Relaxed structures from a DFT study of interstitial H in amorphous In-Ga-Zn oxide (In:Ga:Zn = 5:1:3)

They can include metastable forms and reference structures, such as a clean host or a free molecule. Learned potentials proposed many of the starting structures, and made any amorphous part.

A periodic cell (Ga8HIn40O96Zn24, charge +1), relaxed in HSE06:
169
Lattice="12.9606 0 0 0 12.9606 0 0 0 12.9606" pbc="T T T"
O 10.516 2.206 0.042
In 11.47 0.308 0.385
In 6.565 4.046 0.438
O 2.075 4.772 0.438
In 2.272 6.944 0.418
Zn 8.015 11.73 0.408
O 4.486 10.394 0.593
Zn 11.181 3.951 0.7
O 6.679 7.695 0.826
O 8.938 9.933 0.841
O 0.367 1.353 0.896
Ga 3.661 3.542 0.899
O 4.762 5.075 0.885
O 10.523 5.781 1.047
O 6.479 12.744 1.211
H 12.957 2.195 1.268
O 5.342 2.475 1.321
O 9.875 12.322 1.317
O 11.694 9.06 1.549
Zn 0.814 11.621 1.564
O 0.653 6.721 1.737
Zn 3.05 9.522 1.712
O 2.521 12.588 1.749
Ga 10.444 10.512 1.912
Zn 11.707 7.078 1.971
O 12.465 3.549 2.099
O 3.503 7.532 2.067
O 7.301 4.909 2.239
Zn 5.437 11.315 2.226
In 1.115 4.746 2.301
In 5.437 6.442 2.297
Zn 1.877 1.326 2.415
In 7.848 8.794 2.368
O 2.74 3.102 2.498
Zn 9.194 5.516 2.472
Zn 9.439 0.684 2.663
In 6.037 1.206 2.814
O 1.508 10.236 2.771
O 12.016 11.332 2.799
O 11.227 1.32 3.08
O 8.004 1.772 3.293
O 4.071 10.233 3.304
O 6.836 10.426 3.349
O 8.819 7.161 3.421
O 9.531 9.861 3.405
In 12.787 9.371 3.601
Ga 11.595 3.005 3.657
Zn 7.326 3.655 3.712
O 6.231 7.758 3.683
O 4.922 12.762 3.746
O 10.15 4.167 3.817
In 2.784 11.848 3.776
In 2.668 7.162 3.942
O 11.701 7.493 3.925
O 1.127 0.467 4.015
O 4.414 5.674 4.115
O 1.656 5.36 4.15
In 3.911 3.677 4.295
In 11.754 12.647 4.338
O 5.715 2.683 4.378
O 9.628 12.583 4.456
In 5.298 9.369 4.686
In 10.029 8.338 4.843
In 8.317 10.999 4.788
O 1.134 8.192 4.89
O 12.722 2.961 5.108
Zn 8.502 1.05 5.16
In 7.483 6.854 5.17
O 7.521 4.735 5.342
O 11.531 9.849 5.335
Ga 0.878 1.503 5.539
O 2.419 2.924 5.461
O 3.803 8.085 5.505
O 8.052 8.994 5.53
Zn 12.621 7.103 5.676
In 9.613 4.527 5.758
O 3.184 12.19 5.754
In 5.209 12.569 5.863
O 7.334 12.597 5.884
In 1.119 4.513 5.979
O 12.404 0.283 6.16
O 9.462 6.67 6.203
O 8.616 2.498 6.337
In 4.445 6.16 6.347
O 12.242 5.407 6.427
O 5.537 10.476 6.459
O 4.64 4.101 6.606
In 6.491 3.115 6.672
O 1.169 10.516 6.655
O 2.373 6.212 6.847
O 6.231 7.032 6.826
In 2.088 8.573 6.793
Ga 12.412 9.972 6.932
O 5.19 1.353 7.086
Zn 3.503 2.459 7.137
O 1.769 1.323 7.182
Zn 7.236 9.585 7.21
O 12.91 8.226 7.443
O 8.784 10.715 7.471
In 1.957 12.2 7.473
O 9.957 4.365 7.771
Zn 8.025 12.45 7.802
Zn 11.634 12.941 7.924
O 1.13 4.086 8.205
O 11.558 10.954 8.201
In 11.999 4.524 8.323
In 9.568 6.489 8.346
In 9.266 2.437 8.414
O 3.086 8.99 8.527
O 9.708 0.382 8.557
In 4.708 10.287 8.631
O 7.174 2.905 8.68
O 10.367 8.37 8.704
Ga 9.968 10.144 8.723
O 3.644 12.038 8.65
O 11.855 2.512 8.891
In 2.325 5.751 8.89
O 6.424 9.174 8.884
In 1.102 2.025 9.046
In 6.273 7.146 8.953
O 6.505 12.29 8.985
O 0.472 12.897 8.982
O 4.399 6.261 9.111
In 4.9 0.654 9.157
O 3.415 2.159 9.228
O 7.858 5.88 9.289
O 11.25 6.011 9.598
In 12.328 7.994 9.555
O 1.254 7.171 9.909
In 7.422 4.054 10.411
Zn 9.821 12.556 10.445
O 9.416 2.927 10.469
O 9.792 10.63 10.472
In 2.385 8.807 10.575
O 0.453 9.847 10.557
O 2.726 4.869 10.742
Zn 3.852 3.224 10.767
O 4.105 10.054 10.825
In 0.198 11.901 10.779
Zn 6.863 11.905 10.829
In 11.489 2.553 10.984
Ga 4.446 5.965 10.99
O 0.723 2.505 11.059
O 11.52 0.338 11.2
O 5.419 4.397 11.151
O 6.1 7.241 11.153
O 5.135 0.054 11.309
O 11.959 7.807 11.645
O 1.968 12.578 11.65
Zn 1.077 4.356 11.726
O 8.39 12.873 11.729
In 10.696 6.232 11.804
O 9.097 7.605 11.758
Zn 8.896 9.539 11.794
O 11.989 4.492 11.903
O 3.639 7.388 11.866
O 7.032 10.321 11.912
Zn 8.81 1.784 12.046
O 7.063 2.5 12.107
In 3.713 11.698 12.112
In 5.418 9.002 12.191
Zn 1.759 1.387 12.328
O 7.988 5.101 12.251
Ga 7.536 6.865 12.274
O 3.39 2.379 12.472
In 12.765 9.331 12.693
Zn 5.78 1.153 12.771
O 1.833 8.99 12.923
O 12.608 11.456 12.949

A periodic cell (Ga8HIn40O96Zn24, charge -1), relaxed in r2SCAN:
169
Lattice="12.9606 0 0 0 12.9606 0 0 0 12.9606" pbc="T T T"
O 10.466 2.231 0.079
In 6.571 4.053 0.439
O 2.063 4.771 0.443
In 2.273 6.937 0.409
Zn 8.018 11.741 0.404
In 11.506 0.385 0.528
Zn 11.219 3.916 0.729
O 4.541 10.327 0.673
O 6.694 7.681 0.841
O 8.949 9.936 0.838
O 0.498 0.943 0.907
Ga 3.657 3.537 0.891
O 4.748 5.083 0.88
O 10.537 5.77 1.067
O 6.473 12.735 1.209
O 5.343 2.486 1.34
Zn 0.97 11.832 1.296
O 9.83 12.343 1.316
O 11.675 9.01 1.587
O 2.82 12.62 1.595
Zn 3.027 9.521 1.726
O 0.704 6.757 1.812
Ga 10.433 10.52 1.914
Zn 11.723 7.032 1.998
O 3.529 7.543 2.049
O 12.419 3.645 2.183
Zn 5.429 11.293 2.248
Zn 1.816 1.351 2.289
In 1.126 4.73 2.327
O 7.303 4.912 2.253
In 5.458 6.437 2.304
In 7.853 8.789 2.366
O 2.741 3.103 2.491
Zn 9.217 5.492 2.491
O 1.479 10.409 2.616
Zn 9.414 0.665 2.69
In 6.03 1.187 2.826
O 11.948 11.322 2.781
O 11.223 1.289 3.063
O 7.999 1.762 3.308
O 8.838 7.147 3.428
O 9.504 9.855 3.413
O 4.014 10.198 3.352
O 6.82 10.416 3.361
In 12.819 9.415 3.524
Ga 11.579 2.98 3.667
Zn 7.368 3.637 3.716
O 6.248 7.764 3.699
In 2.796 11.899 3.708
O 10.096 4.121 3.829
O 4.927 12.725 3.754
O 1.171 0.47 3.921
In 2.67 7.163 3.919
O 11.727 7.472 3.934
O 4.425 5.676 4.1
O 1.676 5.346 4.193
In 3.908 3.674 4.287
In 11.762 12.606 4.343
O 5.725 2.672 4.4
O 9.632 12.586 4.503
In 5.296 9.368 4.71
O 1.15 8.242 4.838
In 10.058 8.335 4.844
In 8.303 10.994 4.813
O 12.688 2.895 5.144
Zn 8.476 1.021 5.206
In 7.5 6.852 5.182
O 7.501 4.736 5.333
O 11.541 9.878 5.296
O 2.398 2.872 5.409
Ga 0.942 1.474 5.489
O 3.812 8.062 5.513
Zn 12.664 7.082 5.642
O 8.086 9 5.604
O 3.122 12.263 5.721
In 9.611 4.484 5.797
O 7.278 12.574 5.846
In 5.161 12.551 5.896
In 1.106 4.468 6.001
O 12.561 0.156 6.147
O 9.476 6.652 6.201
O 8.611 2.514 6.299
O 12.221 5.392 6.41
In 4.435 6.152 6.359
O 5.521 10.461 6.485
In 6.451 3.13 6.638
O 4.553 4.08 6.562
O 1.186 10.464 6.634
O 6.242 6.992 6.84
In 2.116 8.554 6.814
O 2.354 6.235 6.855
Ga 12.419 9.93 6.901
O 5.159 1.343 7.135
Zn 3.477 2.432 7.142
O 1.759 1.356 7.2
Zn 7.237 9.614 7.263
O 12.917 8.179 7.412
In 1.868 12.204 7.437
O 8.722 10.835 7.561
O 9.94 4.323 7.822
Zn 7.885 12.516 7.887
Zn 11.715 12.945 7.92
O 1.161 4.098 8.2
O 11.592 10.926 8.166
In 11.992 4.517 8.337
In 9.592 6.502 8.338
H 7.577 1.008 8.436
In 9.123 2.322 8.417
O 9.992 0.392 8.646
O 7.131 3.24 8.608
O 3.148 8.944 8.56
O 3.513 12.014 8.638
O 10.366 8.414 8.676
Ga 9.979 10.204 8.727
In 4.73 10.324 8.724
O 11.948 2.537 8.937
In 2.331 5.756 8.91
O 6.453 9.135 8.92
In 6.288 7.12 8.963
O 6.232 11.973 9.022
O 0.473 12.893 9.014
In 1.12 2.025 9.096
O 4.427 6.191 9.118
In 4.795 0.573 9.2
O 3.397 2.166 9.26
O 7.942 5.988 9.421
O 11.265 6.037 9.604
In 12.331 8.023 9.566
O 1.263 7.181 9.927
In 7.47 4.112 10.435
O 9.382 2.904 10.465
O 0.427 9.821 10.524
O 9.884 10.637 10.507
Zn 9.864 12.582 10.461
In 2.385 8.85 10.595
Zn 3.873 3.212 10.793
O 2.735 4.857 10.772
In 0.148 11.888 10.814
Zn 6.817 11.88 10.848
O 4.09 10.11 10.908
In 11.475 2.526 10.995
Ga 4.456 5.95 11.015
O 0.737 2.493 11.123
O 5.437 4.387 11.214
O 6.103 7.215 11.179
O 11.522 0.367 11.302
O 5.118 0.054 11.359
O 1.974 12.52 11.624
Zn 1.071 4.335 11.744
O 11.999 7.75 11.678
O 8.355 12.849 11.687
In 10.683 6.206 11.821
O 9.127 7.641 11.801
Zn 8.927 9.57 11.792
O 11.991 4.476 11.915
O 3.647 7.391 11.861
O 7.051 10.3 11.93
Zn 8.806 1.752 12.055
O 7.069 2.491 12.12
In 5.411 8.992 12.198
O 8.045 5.117 12.289
Ga 7.564 6.883 12.28
In 3.704 11.752 12.332
Zn 1.728 1.327 12.366
O 3.382 2.352 12.479
In 12.746 9.307 12.725
Zn 5.761 1.173 12.787
O 1.84 8.993 12.925
O 12.546 11.381 12.912

A periodic cell (Ga8HIn40O96Zn24, charge -1), relaxed in HSE06:
169
Lattice="12.9606 0 0 0 12.9606 0 0 0 12.9606" pbc="T T T"
O 10.495 2.214 0.053
In 6.561 4.049 0.44
O 2.068 4.78 0.447
In 2.291 6.936 0.419
Zn 8.029 11.75 0.398
In 11.52 0.355 0.474
O 4.516 10.35 0.622
Zn 11.247 3.902 0.729
O 6.696 7.68 0.843
O 8.941 9.951 0.848
O 0.475 0.96 0.915
Ga 3.655 3.531 0.906
O 4.752 5.074 0.902
O 10.546 5.764 1.066
Zn 1.052 11.861 1.23
O 6.474 12.738 1.202
O 5.339 2.483 1.335
O 9.86 12.354 1.313
O 11.678 9.029 1.574
Zn 3.014 9.541 1.712
O 2.796 12.699 1.729
O 0.709 6.752 1.792
Ga 10.432 10.524 1.927
Zn 11.733 7.047 1.997
O 3.525 7.549 2.06
O 12.415 3.675 2.219
O 7.301 4.905 2.244
Zn 5.405 11.309 2.233
In 1.128 4.743 2.325
In 5.449 6.431 2.313
Zn 1.756 1.371 2.351
In 7.85 8.783 2.362
O 2.727 3.125 2.503
Zn 9.216 5.497 2.495
O 1.46 10.42 2.602
Zn 9.431 0.685 2.687
In 6.017 1.191 2.814
O 11.909 11.306 2.852
O 11.201 1.342 3.132
O 7.979 1.758 3.299
O 4.006 10.223 3.331
O 6.806 10.396 3.334
O 8.819 7.152 3.432
O 9.491 9.84 3.406
In 12.805 9.441 3.533
Ga 11.577 3.028 3.71
Zn 7.334 3.638 3.713
O 6.232 7.751 3.706
In 2.773 11.911 3.725
O 4.961 12.724 3.761
O 10.089 4.15 3.867
In 2.647 7.171 3.911
O 11.718 7.49 3.928
O 1.123 0.488 3.984
O 4.397 5.662 4.092
O 1.644 5.376 4.189
In 3.895 3.663 4.291
In 11.751 12.654 4.348
O 5.699 2.672 4.383
O 9.611 12.579 4.483
In 5.273 9.369 4.676
O 1.148 8.267 4.829
In 10.046 8.331 4.839
In 8.287 10.99 4.768
Zn 8.451 1.014 5.188
O 12.683 2.941 5.183
In 7.494 6.866 5.189
O 7.472 4.746 5.328
O 11.533 9.819 5.333
O 2.389 2.9 5.432
Ga 0.898 1.501 5.53
O 3.796 8.066 5.485
Zn 12.66 7.116 5.64
O 8.09 9.01 5.589
O 3.142 12.249 5.725
In 9.544 4.48 5.81
O 7.286 12.542 5.849
In 5.177 12.543 5.872
In 1.119 4.502 6.007
O 12.506 0.196 6.163
O 9.455 6.648 6.215
O 8.557 2.506 6.303
In 4.432 6.15 6.31
O 5.51 10.451 6.448
O 12.269 5.437 6.45
O 4.566 4.083 6.564
O 1.182 10.486 6.638
In 6.439 3.133 6.653
O 6.221 6.968 6.827
In 2.113 8.567 6.796
O 2.381 6.238 6.856
Ga 12.424 9.935 6.918
O 5.16 1.328 7.118
Zn 3.477 2.437 7.143
O 1.758 1.346 7.205
Zn 7.236 9.631 7.245
O 12.948 8.199 7.431
In 1.894 12.205 7.441
O 8.727 10.813 7.604
O 9.957 4.303 7.804
Zn 7.886 12.502 7.878
Zn 11.723 12.939 7.945
O 1.179 4.1 8.201
O 11.596 10.92 8.189
In 12.003 4.514 8.324
In 9.609 6.49 8.346
In 9.098 2.319 8.42
H 7.571 0.997 8.472
O 3.13 8.954 8.537
O 7.133 3.256 8.612
O 9.998 0.418 8.653
O 10.391 8.394 8.688
Ga 9.991 10.179 8.744
In 4.726 10.302 8.681
O 3.507 11.995 8.674
In 2.346 5.752 8.901
In 6.285 7.104 8.947
O 6.425 9.107 8.876
O 11.984 2.557 8.956
O 6.22 11.947 9
O 0.509 12.888 9.033
In 1.132 2.03 9.097
O 4.426 6.205 9.136
In 4.812 0.557 9.159
O 3.418 2.143 9.258
O 7.943 5.988 9.399
O 11.275 6.021 9.601
In 12.348 8.006 9.563
O 1.273 7.164 9.918
In 7.469 4.119 10.437
O 9.388 2.909 10.455
O 0.458 9.816 10.526
O 9.872 10.624 10.514
Zn 9.879 12.568 10.451
In 2.389 8.816 10.576
Zn 3.872 3.207 10.792
O 2.742 4.852 10.758
In 0.18 11.872 10.813
Zn 6.85 11.865 10.815
O 4.114 10.044 10.861
In 11.485 2.523 10.989
Ga 4.459 5.943 11.014
O 0.752 2.47 11.124
O 5.44 4.386 11.212
O 6.115 7.217 11.177
O 5.139 0.065 11.319
O 11.548 0.35 11.276
Zn 1.091 4.315 11.745
O 12.003 7.77 11.666
O 8.365 12.848 11.678
In 10.721 6.214 11.833
O 9.139 7.616 11.823
Zn 8.928 9.552 11.807
O 1.966 12.46 11.755
O 11.996 4.47 11.913
O 3.657 7.377 11.871
O 7.043 10.288 11.918
Zn 8.814 1.76 12.035
O 7.077 2.495 12.134
In 5.425 8.972 12.198
In 3.768 11.692 12.168
O 8.015 5.108 12.285
Ga 7.566 6.873 12.281
Zn 1.739 1.322 12.394
O 3.376 2.364 12.485
In 12.765 9.306 12.73
Zn 5.783 1.161 12.781
O 1.843 8.968 12.911
O 12.564 11.373 12.91

A periodic cell (Ga8HIn40O96Zn24, charge -1), relaxed in r2SCAN:
169
Lattice="12.9606 0 0 0 12.9606 0 0 0 12.9606" pbc="T T T"
O 10.49 2.202 0.106
In 2.265 6.928 0.391
Zn 7.987 11.734 0.411
In 11.537 0.338 0.533
In 6.581 4.041 0.473
O 2.058 4.755 0.488
O 4.514 10.352 0.62
Zn 11.242 3.902 0.755
O 4.756 5.081 0.847
O 6.684 7.675 0.843
O 8.902 9.925 0.838
O 0.512 0.967 0.879
Ga 3.644 3.539 0.941
O 10.544 5.76 1.067
Zn 1.152 11.889 1.096
O 6.448 12.735 1.202
O 9.83 12.324 1.285
O 5.338 2.497 1.378
O 11.645 9.027 1.544
Zn 3.007 9.543 1.688
O 2.848 12.75 1.729
O 0.679 6.775 1.763
Ga 10.405 10.515 1.903
Zn 11.711 7.06 1.988
O 3.495 7.571 2.033
O 12.467 3.6 2.177
Zn 5.383 11.318 2.234
Zn 1.759 1.392 2.346
O 7.309 4.909 2.273
In 5.396 6.441 2.299
In 1.124 4.762 2.375
In 7.826 8.779 2.389
Zn 9.211 5.513 2.479
O 1.463 10.465 2.52
O 2.735 3.149 2.565
Zn 9.456 0.639 2.67
In 6.075 1.177 2.826
O 11.893 11.325 2.798
O 11.249 1.266 3.08
O 8.061 1.756 3.285
O 3.995 10.218 3.324
O 8.838 7.152 3.441
O 9.469 9.87 3.402
O 6.784 10.424 3.35
In 12.81 9.481 3.483
Ga 11.604 2.959 3.659
Zn 7.478 3.632 3.738
O 6.21 7.736 3.706
In 2.785 11.929 3.717
O 10.135 4.123 3.803
O 4.984 12.73 3.801
In 2.601 7.198 3.898
O 11.698 7.547 3.904
O 1.139 0.497 3.997
O 4.249 5.673 4.019
O 1.333 5.553 4.244
In 4.014 3.618 4.331
O 5.834 2.642 4.383
In 11.769 12.586 4.382
O 9.62 12.574 4.489
In 5.271 9.384 4.695
O 1.126 8.349 4.812
In 8.263 11.021 4.799
In 10.05 8.402 4.859
Zn 8.545 1.056 5.184
O 12.689 2.918 5.158
In 7.501 6.841 5.185
O 7.663 4.733 5.35
O 11.527 9.961 5.306
Ga 0.932 1.507 5.548
O 2.423 2.99 5.479
Zn 12.676 7.053 5.537
O 3.775 8.087 5.491
O 8.024 9.008 5.524
O 3.147 12.228 5.734
In 9.809 4.642 5.767
In 5.172 12.617 5.926
O 7.316 12.645 5.925
In 1.042 4.503 6.018
O 12.472 0.237 6.199
O 9.473 6.758 6.237
In 4.407 6.195 6.316
O 8.698 2.477 6.365
O 4.82 4.174 6.365
O 12.069 5.394 6.372
O 5.548 10.492 6.476
In 6.591 3.116 6.659
O 1.171 10.503 6.707
O 2.315 6.235 6.822
O 6.216 7.063 6.826
In 2.057 8.543 6.81
Ga 12.401 9.965 6.914
O 5.127 1.446 7.132
O 1.802 1.365 7.209
Zn 7.249 9.564 7.213
Zn 3.499 2.681 7.271
O 12.868 8.186 7.37
O 8.795 10.713 7.468
In 1.943 12.219 7.476
O 9.87 4.408 7.82
Zn 8.034 12.449 7.816
Zn 11.638 12.946 7.951
O 0.934 4.068 8.215
H 3.378 4.051 8.246
O 11.572 10.953 8.212
In 9.317 2.407 8.444
In 11.894 4.514 8.367
In 9.536 6.537 8.384
O 3.126 8.996 8.503
O 9.708 0.326 8.592
In 4.745 10.299 8.635
O 3.657 12.037 8.621
O 7.189 2.854 8.695
O 10.383 8.391 8.75
Ga 9.977 10.165 8.74
O 11.73 2.45 8.905
In 2.39 5.577 8.871
O 6.487 9.191 8.912
In 6.271 7.158 8.965
O 6.492 12.261 8.973
O 0.464 12.889 9.021
In 1.086 2.011 9.075
In 4.896 0.661 9.176
O 4.397 6.345 9.171
O 7.84 5.87 9.319
O 3.301 1.952 9.482
In 12.372 7.964 9.547
O 11.208 6.018 9.646
O 1.31 7.107 9.799
In 7.433 4.022 10.428
O 9.392 2.912 10.522
In 2.412 8.762 10.531
O 0.455 9.781 10.485
O 9.809 10.632 10.5
Zn 9.835 12.562 10.506
Zn 3.831 3.2 10.814
O 4.14 10.04 10.817
In 0.142 11.843 10.796
Zn 6.869 11.896 10.821
O 2.731 4.864 10.853
In 11.474 2.51 11.04
Ga 4.459 5.945 11.02
O 0.711 2.482 11.093
O 5.422 4.363 11.141
O 6.138 7.216 11.176
O 5.172 0.048 11.323
O 11.503 0.339 11.263
O 12.066 7.706 11.672
O 8.361 12.868 11.729
Zn 1.064 4.332 11.775
In 10.704 6.202 11.838
O 9.125 7.618 11.782
Zn 8.892 9.549 11.806
O 1.928 12.417 11.809
O 12.001 4.458 11.934
O 3.677 7.393 11.883
O 7.028 10.315 11.905
Zn 8.802 1.76 12.12
O 7.048 2.475 12.147
In 3.781 11.68 12.13
In 5.421 8.963 12.207
Zn 1.757 1.336 12.342
O 8.026 5.088 12.276
Ga 7.569 6.855 12.296
O 3.4 2.334 12.533
In 12.766 9.294 12.718
Zn 5.686 1.186 12.802
O 1.854 8.982 12.87
O 12.546 11.371 12.884

A periodic cell (Ga8HIn40O96Zn24, charge -1), relaxed in HSE06:
169
Lattice="12.9606 0 0 0 12.9606 0 0 0 12.9606" pbc="T T T"
O 10.512 2.193 0.077
In 2.277 6.933 0.414
Zn 8.01 11.738 0.409
In 11.533 0.319 0.453
In 6.573 4.035 0.481
O 2.064 4.778 0.49
O 4.5 10.358 0.59
Zn 11.265 3.895 0.75
O 8.91 9.938 0.847
O 0.484 0.945 0.886
Ga 3.644 3.533 0.943
O 4.765 5.068 0.886
O 6.69 7.672 0.855
O 10.554 5.759 1.068
Zn 1.114 11.885 1.156
O 6.469 12.734 1.211
O 5.333 2.475 1.345
O 9.867 12.333 1.29
O 11.66 9.043 1.542
Zn 3.007 9.552 1.692
O 0.687 6.764 1.77
O 2.815 12.751 1.764
Ga 10.418 10.519 1.911
Zn 11.724 7.07 1.992
O 3.493 7.572 2.055
O 12.471 3.61 2.194
Zn 5.382 11.325 2.221
O 7.32 4.896 2.266
In 5.395 6.445 2.309
Zn 1.737 1.394 2.36
In 1.13 4.761 2.365
In 7.832 8.774 2.38
Zn 9.21 5.52 2.479
O 2.732 3.153 2.561
O 1.458 10.45 2.554
Zn 9.469 0.662 2.667
In 6.061 1.19 2.816
O 11.894 11.314 2.841
O 11.227 1.308 3.148
O 8.041 1.752 3.283
O 4.003 10.239 3.315
O 6.781 10.399 3.325
O 8.828 7.162 3.447
O 9.468 9.866 3.394
In 12.804 9.48 3.508
Ga 11.614 2.994 3.688
O 6.208 7.73 3.717
In 2.787 11.936 3.726
Zn 7.45 3.638 3.751
O 10.154 4.157 3.829
O 5.004 12.736 3.8
In 2.596 7.186 3.907
O 11.688 7.557 3.912
O 1.135 0.506 4.017
O 4.258 5.675 4.028
O 1.379 5.523 4.231
O 5.8 2.659 4.346
In 3.995 3.631 4.334
In 11.747 12.616 4.38
O 9.602 12.565 4.475
In 5.256 9.38 4.676
O 1.123 8.332 4.816
In 8.243 11.018 4.75
In 10.039 8.412 4.854
Zn 8.507 1.043 5.169
O 12.707 2.94 5.175
In 7.5 6.858 5.194
O 7.671 4.753 5.349
O 11.526 9.919 5.33
O 2.432 3 5.498
O 3.768 8.088 5.479
O 8.032 9.027 5.521
Ga 0.916 1.513 5.558
Zn 12.654 7.08 5.565
O 3.158 12.228 5.73
In 9.797 4.687 5.764
In 5.178 12.612 5.915
O 7.312 12.598 5.915
In 1.056 4.516 6.018
O 12.445 0.249 6.19
In 4.411 6.192 6.291
O 9.471 6.777 6.255
O 8.624 2.445 6.383
O 4.834 4.179 6.361
O 12.089 5.404 6.377
O 5.525 10.48 6.453
In 6.578 3.124 6.684
O 1.175 10.507 6.71
O 2.334 6.235 6.818
O 6.208 7.046 6.823
In 2.053 8.541 6.798
Ga 12.409 9.969 6.926
O 5.138 1.433 7.127
O 1.791 1.354 7.207
Zn 7.235 9.595 7.205
Zn 3.503 2.676 7.267
O 12.882 8.196 7.383
O 8.787 10.692 7.534
In 1.955 12.219 7.467
O 9.886 4.397 7.793
Zn 8.045 12.443 7.811
Zn 11.641 12.943 7.952
O 0.942 4.07 8.203
O 11.57 10.949 8.216
H 3.398 4.055 8.267
In 11.905 4.507 8.349
In 9.289 2.421 8.439
In 9.553 6.529 8.396
O 3.091 8.986 8.497
O 9.71 0.353 8.586
In 4.709 10.259 8.607
O 3.665 12.012 8.606
O 7.19 2.908 8.707
O 10.404 8.374 8.774
Ga 9.992 10.144 8.766
O 11.752 2.466 8.908
In 2.404 5.572 8.86
O 6.441 9.178 8.886
In 6.267 7.151 8.96
O 6.51 12.301 8.98
O 0.48 12.881 9.016
In 1.09 2.008 9.071
In 4.886 0.637 9.165
O 4.395 6.366 9.185
O 7.851 5.893 9.319
O 3.312 1.937 9.47
O 11.22 5.999 9.638
In 12.385 7.947 9.55
O 1.313 7.093 9.794
In 7.423 4.044 10.439
O 9.399 2.923 10.504
In 2.406 8.736 10.53
O 0.47 9.774 10.489
O 9.822 10.623 10.517
Zn 9.838 12.553 10.488
Zn 3.817 3.2 10.807
O 2.73 4.871 10.839
O 4.123 10.014 10.801
In 0.172 11.832 10.783
Zn 6.874 11.893 10.818
In 11.478 2.519 11.02
Ga 4.447 5.945 11.018
O 0.705 2.477 11.083
O 5.414 4.371 11.144
O 11.52 0.33 11.227
O 6.141 7.234 11.18
O 5.163 0.033 11.324
O 12.063 7.718 11.665
O 8.374 12.87 11.727
Zn 1.08 4.318 11.777
In 10.726 6.208 11.847
O 9.133 7.597 11.81
Zn 8.897 9.534 11.816
O 1.941 12.421 11.782
O 11.998 4.459 11.93
O 3.676 7.385 11.896
O 7.028 10.303 11.898
Zn 8.81 1.773 12.09
O 7.06 2.487 12.15
In 3.771 11.659 12.084
In 5.419 8.97 12.19
O 7.989 5.088 12.277
Ga 7.561 6.855 12.301
Zn 1.74 1.321 12.35
O 3.35 2.365 12.529
In 12.773 9.293 12.714
Zn 5.741 1.157 12.793
O 1.845 8.962 12.875
O 12.562 11.362 12.87
